Relaxed structures: Fm-3m Ir(110) on P63/mcm Zr5Si3(10-10)

4 cells of Ir(110) on 1 of Zr5Si3(10-10), with [1-10] along [0001]; the film is strained by +4.2% and +2.4% in the plane and −1.4% along its normal. The learned potential PET-MAD placed the film on the substrate, for up to three pairs of terminations. DFT then relaxed up to 6 Å on each side of the interface, with the rest of the substrate held and the rest of the film rigid, and the same atoms of each slab alone.

The interface (Ir36Si12Zr20), relaxed in r2SCAN+rVV10:
68
Lattice="5.5519 0 0 0 7.9853 0 0 0 38.4" pbc="T T F"
Zr 4.162 2.934 7.33
Zr 1.386 5.057 7.329
Zr 0.003 0.003 7.761
Zr 2.774 0.003 7.758
Si 1.391 2.45 8.039
Si 4.166 5.539 8.036
Si 4.165 1.529 9.686
Si 1.39 6.458 9.684
Zr 0 3.994 10.023
Zr 2.776 3.995 10.021
Zr 1.387 1.022 10.603
Zr 4.162 6.963 10.601
Zr 4.164 2.027 12.345
Si 1.388 3.107 12.345
Si 4.164 4.878 12.345
Zr 1.388 5.958 12.345
Zr 1.388 1.014 14.101
Zr 4.164 6.972 14.101
Zr 0 3.993 14.624
Zr 2.776 3.992 14.624
Si 4.164 1.55 15.07
Si 1.388 6.435 15.069
Si 1.388 2.395 16.493
Si 4.164 5.59 16.492
Zr 0 0 17.071
Zr 2.775 0 17.071
Zr 4.163 3.085 17.5
Zr 1.388 4.903 17.497
Zr 1.387 1.995 19.145
Zr 4.163 6 19.143
Si 4.163 1.267 19.284
Si 1.388 6.696 19.305
Ir 0 3.999 20.413
Ir 2.775 3.999 20.412
Ir 0.001 0.004 20.66
Ir 2.774 0.004 20.66
Ir 4.163 2.096 21.835
Ir 1.387 5.899 21.837
Ir 1.387 2.051 21.913
Ir 4.163 5.946 21.915
Ir 2.775 0.005 23.23
Ir 5.551 0.005 23.23
Ir 2.775 3.997 23.183
Ir 5.551 3.998 23.183
Ir 1.387 1.997 24.588
Ir 4.163 1.996 24.551
Ir 1.387 6.001 24.553
Ir 4.163 6 24.588
Ir 2.775 0.005 25.892
Ir 5.551 0.005 25.892
Ir 2.775 3.998 25.892
Ir 5.551 3.998 25.892
Ir 1.387 2.001 27.206
Ir 4.163 2.001 27.206
Ir 1.387 5.994 27.206
Ir 4.163 5.994 27.206
Ir 0.001 0.007 28.556
Ir 2.777 0.007 28.556
Ir 0.001 4 28.556
Ir 2.777 4 28.556
Ir 1.391 2.001 29.971
Ir 4.167 2.001 29.971
Ir 1.391 5.993 29.971
Ir 4.167 5.993 29.971
Ir 0.002 0.003 31.093
Ir 2.779 0.003 31.093
Ir 0.002 3.996 31.093
Ir 2.779 3.996 31.093

The strained slab of Fm-3m Ir(110) alone (Ir36), relaxed in r2SCAN+rVV10:
36
Lattice="5.5519 0 0 0 7.9853 0 0 0 24" pbc="T T F"
Ir 2.769 0.012 6.837
Ir 5.546 0.012 6.837
Ir 2.77 4.005 6.837
Ir 5.545 4.005 6.837
Ir 1.382 2.009 7.938
Ir 4.157 2.008 7.938
Ir 1.381 6.001 7.938
Ir 4.158 6.001 7.938
Ir 2.769 0.013 9.37
Ir 5.545 0.013 9.37
Ir 2.769 4.005 9.37
Ir 5.545 4.005 9.37
Ir 1.382 2.009 10.676
Ir 4.158 2.009 10.676
Ir 1.382 6.002 10.676
Ir 4.158 6.002 10.676
Ir 2.769 0.012 12.004
Ir 5.545 0.012 12.004
Ir 2.769 4.005 12.004
Ir 5.545 4.005 12.004
Ir 1.381 2.008 13.318
Ir 4.157 2.008 13.318
Ir 1.381 6.001 13.318
Ir 4.157 6.001 13.318
Ir 2.772 0.015 14.668
Ir 5.548 0.015 14.668
Ir 2.772 4.007 14.668
Ir 5.548 4.007 14.668
Ir 1.385 2.008 16.084
Ir 4.162 2.008 16.084
Ir 1.385 6.001 16.084
Ir 4.162 6.001 16.084
Ir 2.773 0.011 17.205
Ir 5.549 0.011 17.205
Ir 2.773 4.003 17.205
Ir 5.549 4.003 17.205

The interface (Ir36Si12Zr20), relaxed in r2SCAN+rVV10:
68
Lattice="5.5519 0 0 0 7.9853 0 0 0 38.4" pbc="T T F"
Si 4.166 0.907 7.194
Zr 1.386 1.825 7.196
Zr 4.159 6.162 7.194
Si 1.383 7.08 7.191
Zr 1.388 5.001 8.85
Zr 4.164 2.984 8.85
Zr 0.001 0 9.467
Zr 2.776 0.001 9.465
Si 1.389 2.439 9.789
Si 4.163 5.546 9.789
Si 4.165 1.565 11.346
Si 1.39 6.419 11.345
Zr 0.001 3.993 11.719
Zr 2.776 3.994 11.719
Zr 1.388 1.014 12.272
Zr 4.164 6.972 12.272
Zr 4.164 2.027 14.028
Si 1.388 3.107 14.028
Si 4.164 4.878 14.028
Zr 1.388 5.958 14.028
Zr 1.382 0.968 15.741
Zr 4.157 7.016 15.743
Zr 0.005 4.019 16.302
Zr 2.782 3.961 16.303
Si 1.423 6.456 16.745
Si 4.202 1.528 16.752
Si 1.334 2.307 18.105
Si 4.115 5.671 18.101
Zr 2.637 0.004 18.943
Zr 5.412 7.967 18.947
Zr 4.342 3.206 19.01
Zr 1.567 4.784 18.987
Ir 0.884 2.029 20.542
Ir 3.657 5.925 20.539
Ir 3.519 1.875 20.843
Ir 0.737 6.066 20.845
Ir 2.261 3.995 21.911
Ir 5.037 3.953 21.913
Ir 4.979 0.037 21.974
Ir 2.2 7.91 21.974
Ir 0.864 1.987 23.243
Ir 3.64 5.963 23.243
Ir 3.635 1.971 23.392
Ir 0.861 5.976 23.393
Ir 2.235 3.978 24.648
Ir 5.009 3.969 24.649
Ir 2.236 7.959 24.672
Ir 5.013 7.974 24.672
Ir 0.853 1.977 25.993
Ir 3.629 1.977 25.993
Ir 0.853 5.969 25.993
Ir 3.629 5.969 25.993
Ir 2.241 3.973 27.307
Ir 5.017 3.973 27.307
Ir 2.241 7.965 27.307
Ir 5.017 7.965 27.307
Ir 0.855 1.979 28.657
Ir 3.631 1.979 28.657
Ir 0.855 5.972 28.657
Ir 3.631 5.972 28.657
Ir 2.245 3.972 30.073
Ir 5.021 3.972 30.073
Ir 2.245 7.965 30.073
Ir 5.021 7.965 30.073
Ir 0.856 1.975 31.194
Ir 3.632 1.975 31.194
Ir 0.856 5.968 31.194
Ir 3.632 5.968 31.194

The interface (Ir36Si12Zr20), relaxed in r2SCAN+rVV10:
68
Lattice="5.5519 0 0 0 7.9853 0 0 0 38.4" pbc="T T F"
Si 1.388 2.424 7.036
Si 4.164 5.566 7.041
Zr 0.004 0.004 7.394
Zr 2.769 0.005 7.397
Zr 4.163 2.988 7.879
Zr 1.382 5.007 7.873
Si 4.164 0.918 9.653
Zr 1.387 1.976 9.712
Zr 4.162 6.011 9.713
Si 1.386 7.067 9.652
Zr 4.16 2.982 11.428
Zr 1.387 5.004 11.428
Zr 0 0 11.977
Zr 2.776 0 11.977
Si 1.388 2.439 12.362
Si 4.164 5.546 12.362
Si 4.164 1.554 13.896
Si 1.388 6.432 13.896
Zr 0 3.993 14.282
Zr 2.776 3.993 14.282
Zr 1.388 1.015 14.824
Zr 4.164 6.97 14.826
Zr 4.163 2.001 16.525
Zr 1.388 5.983 16.528
Si 1.387 3.084 16.643
Si 4.164 4.9 16.646
Zr 1.385 1.076 18.582
Zr 4.16 6.902 18.597
Si 4.161 1.591 19.048
Zr 2.774 3.986 19.046
Zr 5.551 3.984 19.047
Si 1.385 6.383 19.054
Ir 0.035 1.903 20.859
Ir 2.733 1.903 20.858
Ir 2.81 6.054 20.863
Ir 5.51 6.054 20.862
Ir 1.384 3.962 22.035
Ir 4.16 3.992 22.037
Ir 4.16 0.008 22.155
Ir 1.384 7.95 22.156
Ir 0 2.007 23.477
Ir 2.768 2.008 23.477
Ir 2.776 5.949 23.478
Ir 5.543 5.949 23.478
Ir 1.384 3.976 24.802
Ir 4.16 3.981 24.802
Ir 1.384 7.962 24.804
Ir 4.16 7.981 24.804
Ir 2.772 1.982 26.144
Ir 5.548 1.982 26.144
Ir 2.772 5.974 26.144
Ir 5.548 5.974 26.144
Ir 1.384 3.978 27.458
Ir 4.16 3.978 27.458
Ir 1.384 7.97 27.458
Ir 4.16 7.97 27.458
Ir 2.774 1.984 28.808
Ir 5.55 1.984 28.808
Ir 2.774 5.977 28.808
Ir 5.55 5.977 28.808
Ir 1.388 3.978 30.223
Ir 4.164 3.978 30.223
Ir 1.388 7.97 30.223
Ir 4.164 7.97 30.223
Ir 2.775 1.98 31.345
Ir 5.551 1.98 31.345
Ir 2.775 5.973 31.345
Ir 5.551 5.973 31.345
